Relaxed structures from a DFT study of the ligand transfer O* + Hhfac → O-H* + hfac*, which hands hfac to a top Si atom (originally bonded to 4 O) on amorphous SiO2 with 1.4 free OH per nm²

They can include metastable forms and reference structures, such as a clean host or a free molecule. Learned potentials proposed many of the starting structures, and made any amorphous part.

A slab (C5F6H10O60Si29), relaxed in r2SCAN+rVV10 with the first 34 atoms held:
110
Lattice="12.0481 0 0 -0.1842 12.0409 0 0 0 27.5" pbc="T T F"
H 6.495 8.504 6
H 1.397 2.37 6.221
H 5.891 4.253 6.189
H 11.44 11.547 6.235
O 0.269 11.591 6.618
O 0.771 2.226 6.933
O 8.161 3.645 7.092
H 10.633 4.226 7.212
Si 6.606 3.958 7.436
Si 6.571 8.685 7.449
Si 0.771 0.764 7.654
O 7.192 10.182 7.743
H 2.94 4.14 7.884
Si 9.444 3.98 8.027
O 5.941 2.668 8.148
O 7.549 7.546 8.092
O 5.076 8.57 8.086
O 2.237 0.405 8.21
O 6.488 5.182 8.481
O 9.145 0.083 8.704
O 11.695 0.874 8.784
O 9.067 5.368 8.81
O 3.884 10.753 8.875
O 9.703 2.679 8.951
Si 7.654 6.183 8.968
Si 7.948 10.878 9
Si 3.326 0.06 9.347
Si 10.2 1.178 9.301
Si 4.285 9.267 9.312
O 8.806 9.659 9.647
O 2.968 8.441 9.835
O 6.863 11.426 10.101
O 5.329 9.28 10.562
O 2.308 11.819 10.685
Si 2.996 4.275 9.364
O 3.072 5.87 9.532
Si 5.359 2.492 9.63
O 4.487 1.138 9.656
O 4.359 3.689 10.018
O 1.767 3.615 10.219
O 6.68 2.603 10.547
O 7.376 6.418 10.545
Si 2.878 7.037 10.601
O 10.401 1.044 10.881
Si 9.166 9.518 11.245
O 1.424 6.798 11.287
O 10.644 10.064 11.564
O 9.189 3.193 11.716
O 4.113 7.115 11.66
Si 7.109 11.609 11.692
Si 7.706 2.536 11.772
Si 1.362 3.274 11.766
O 9.027 7.994 11.772
O 11.812 3.084 11.869
O 8.059 0.964 11.981
Si 10.469 2.194 12.022
Si 7.735 7.037 11.991
Si 5.049 8.425 11.953
O 8.065 10.375 12.078
Si 2.038 0.265 12.169
O 2.104 1.905 12.254
O 6.466 7.909 12.523
O 0.335 11.85 12.469
O 1.753 4.592 12.688
Si 1.203 6.133 12.746
O 5.834 11.775 12.683
Si 11.34 10.679 12.905
O 4.282 9.352 13.02
O 6.957 3.134 13.051
O 8.055 5.926 13.121
O 11.717 6.098 13.308
O 2.835 11.618 13.269
O 10.404 1.454 13.432
O 0.247 9.468 13.466
O 1.935 7.22 13.737
O 10.178 11.14 13.934
Si 3.612 10.415 14.037
Si 6.288 0.019 14.307
Si 9.416 0.468 14.387
Si 1.198 8.548 14.382
O 7.705 11.682 14.504
Si 7.333 2.735 14.58
Si 8.177 5.712 14.732
O 6.14 1.579 14.858
O 8.669 1.941 14.916
Si 11.338 6.362 14.873
O 2.453 9.523 14.869
O 4.854 11.121 14.898
O 9.767 6.059 15.093
O 7.619 4.243 15.217
O 0.055 7.755 15.344
H 7.345 7.686 15.373
O 7.261 6.75 15.57
O 0.001 5.186 15.828
O 10.122 0.377 16.03
H 0.893 5.381 16.13
H 11.507 3.857 16.232
O 11.138 2.915 16.445
F 8.661 10.367 17.101
C 9.657 0.554 17.181
F 7.232 11.944 17.527
C 10.567 2.787 17.582
C 8.492 11.528 17.716
C 9.916 1.646 18.01
F 9.925 5.016 17.975
C 10.611 4.006 18.514
F 11.885 4.4 18.676
H 9.497 1.644 19.003
F 8.668 11.342 19.035
F 10.104 3.744 19.718

A slab (C5F6H10O60Si29), relaxed in r2SCAN+rVV10 with the first 34 atoms held:
110
Lattice="12.0481 0 0 -0.1842 12.0409 0 0 0 27.5" pbc="T T F"
H 6.495 8.504 6
H 1.397 2.37 6.221
H 5.891 4.253 6.189
H 11.44 11.547 6.235
O 0.269 11.591 6.618
O 0.771 2.226 6.933
O 8.161 3.645 7.092
H 10.633 4.226 7.212
Si 6.606 3.958 7.436
Si 6.571 8.685 7.449
Si 0.771 0.764 7.654
O 7.192 10.182 7.743
H 2.94 4.14 7.884
Si 9.444 3.98 8.027
O 5.941 2.668 8.148
O 7.549 7.546 8.092
O 5.076 8.57 8.086
O 2.237 0.405 8.21
O 6.488 5.182 8.481
O 9.145 0.083 8.704
O 11.695 0.874 8.784
O 9.067 5.368 8.81
O 3.884 10.753 8.875
O 9.703 2.679 8.951
Si 7.654 6.183 8.968
Si 7.948 10.878 9
Si 3.326 0.06 9.347
Si 10.2 1.178 9.301
Si 4.285 9.267 9.312
O 8.806 9.659 9.647
O 2.968 8.441 9.835
O 6.863 11.426 10.101
O 5.329 9.28 10.562
O 2.308 11.819 10.685
Si 2.995 4.275 9.364
O 3.071 5.871 9.533
Si 5.359 2.493 9.63
O 4.487 1.139 9.656
O 4.358 3.689 10.018
O 1.766 3.615 10.219
O 6.678 2.606 10.549
O 7.374 6.419 10.545
Si 2.877 7.037 10.601
O 10.401 1.044 10.881
Si 9.167 9.52 11.245
O 1.424 6.799 11.289
O 10.645 10.066 11.563
O 9.19 3.193 11.714
O 4.114 7.115 11.66
Si 7.11 11.61 11.692
Si 7.706 2.537 11.773
Si 1.362 3.273 11.766
O 9.029 7.994 11.771
O 11.812 3.083 11.87
O 8.059 0.965 11.979
Si 10.468 2.194 12.022
Si 7.737 7.038 11.989
Si 5.05 8.426 11.953
O 8.066 10.376 12.078
Si 2.039 0.266 12.169
O 2.105 1.905 12.254
O 6.467 7.909 12.525
O 0.335 11.851 12.47
O 1.752 4.592 12.688
Si 1.201 6.133 12.747
O 5.835 11.775 12.684
Si 11.341 10.68 12.905
O 4.285 9.351 13.022
O 6.961 3.134 13.053
O 8.059 5.925 13.117
O 11.715 6.098 13.309
O 2.836 11.617 13.269
O 10.401 1.453 13.431
O 0.248 9.468 13.465
O 1.934 7.219 13.739
O 10.18 11.14 13.935
Si 3.613 10.415 14.038
Si 6.29 0.02 14.307
Si 9.418 0.467 14.389
Si 1.198 8.548 14.383
O 7.707 11.682 14.503
Si 7.336 2.734 14.584
Si 8.176 5.712 14.728
O 6.143 1.579 14.859
O 8.672 1.939 14.922
Si 11.336 6.363 14.874
O 2.453 9.523 14.869
O 4.855 11.121 14.898
O 9.766 6.057 15.095
O 7.623 4.243 15.218
H 7.265 7.677 15.287
O 0.053 7.757 15.343
O 7.253 6.755 15.553
O 0.003 5.189 15.828
O 10.131 0.38 16.029
H 0.891 5.392 16.137
H 11.521 3.852 16.232
O 11.159 2.909 16.445
F 8.659 10.373 17.1
C 9.675 0.552 17.184
F 7.243 11.963 17.522
C 10.605 2.775 17.591
C 8.499 11.535 17.715
C 9.954 1.634 18.019
F 9.967 5 18.008
C 10.665 3.989 18.528
F 11.941 4.384 18.668
H 9.548 1.627 19.018
F 8.668 11.346 19.035
F 10.181 3.719 19.74

A slab (C5F6H10O60Si29), relaxed in r2SCAN+rVV10 with the first 34 atoms held:
110
Lattice="12.0481 0 0 -0.1842 12.0409 0 0 0 27.5" pbc="T T F"
H 6.495 8.504 6
H 1.397 2.37 6.221
H 5.891 4.253 6.189
H 11.44 11.547 6.235
O 0.269 11.591 6.618
O 0.771 2.226 6.933
O 8.161 3.645 7.092
H 10.633 4.226 7.212
Si 6.606 3.958 7.436
Si 6.571 8.685 7.449
Si 0.771 0.764 7.654
O 7.192 10.182 7.743
H 2.94 4.14 7.884
Si 9.444 3.98 8.027
O 5.941 2.668 8.148
O 7.549 7.546 8.092
O 5.076 8.57 8.086
O 2.237 0.405 8.21
O 6.488 5.182 8.481
O 9.145 0.083 8.704
O 11.695 0.874 8.784
O 9.067 5.368 8.81
O 3.884 10.753 8.875
O 9.703 2.679 8.951
Si 7.654 6.183 8.968
Si 7.948 10.878 9
Si 3.326 0.06 9.347
Si 10.2 1.178 9.301
Si 4.285 9.267 9.312
O 8.806 9.659 9.647
O 2.968 8.441 9.835
O 6.863 11.426 10.101
O 5.329 9.28 10.562
O 2.308 11.819 10.685
Si 2.988 4.276 9.366
O 3.063 5.871 9.54
Si 5.357 2.496 9.631
O 4.488 1.139 9.656
O 4.353 3.69 10.016
O 1.76 3.613 10.22
O 7.373 6.421 10.543
O 6.671 2.619 10.56
Si 2.866 7.039 10.607
O 10.408 1.043 10.881
Si 9.162 9.525 11.248
O 1.417 6.803 11.3
O 10.642 10.068 11.564
O 9.203 3.192 11.703
O 4.106 7.121 11.665
Si 7.103 11.616 11.688
Si 7.718 2.539 11.767
Si 1.368 3.279 11.775
O 9.023 8 11.774
O 11.821 3.072 11.893
O 8.064 0.965 11.965
Si 10.474 2.187 12.029
Si 7.74 7.037 11.985
Si 5.05 8.426 11.952
O 8.051 10.374 12.078
Si 2.036 0.272 12.166
O 2.118 1.909 12.252
O 6.457 7.882 12.533
O 0.33 11.865 12.467
O 1.772 4.599 12.682
O 5.815 11.811 12.66
Si 1.211 6.138 12.767
Si 11.348 10.68 12.902
O 4.31 9.359 13.034
O 7.005 3.131 13.068
O 8.074 5.905 13.096
O 2.835 11.618 13.26
O 10.371 1.445 13.438
O 11.742 6.1 13.354
O 0.271 9.485 13.46
O 1.96 7.238 13.736
O 10.175 11.135 13.925
Si 3.614 10.425 14.035
Si 6.266 0.058 14.281
Si 9.395 0.446 14.39
Si 1.209 8.557 14.389
O 7.676 11.695 14.464
Si 7.375 2.741 14.601
Si 8.271 5.715 14.696
O 6.151 1.607 14.863
Si 11.405 6.344 14.944
O 2.47 9.534 14.874
O 4.852 11.152 14.891
O 8.687 1.923 14.982
O 9.794 6.127 15.105
O 7.643 4.282 15.205
H 6.482 6.929 15.339
O 0.083 7.788 15.36
O 7.435 6.925 15.471
H 7.996 8.432 15.748
O -0.013 5.194 15.901
O 8.399 9.339 15.956
O 10.018 0.214 16.07
H 0.878 5.333 16.225
F 5.793 8.824 16.696
C 7.851 9.944 16.953
C 9.329 11.986 17.177
C 8.283 11.113 17.534
C 6.681 9.212 17.626
F 11.205 1.394 18.007
F 7.128 8.117 18.254
C 10.096 0.766 18.352
F 6.042 9.971 18.513
H 7.831 11.334 18.493
F 9.18 1.672 18.735
F 10.173 12.019 19.407
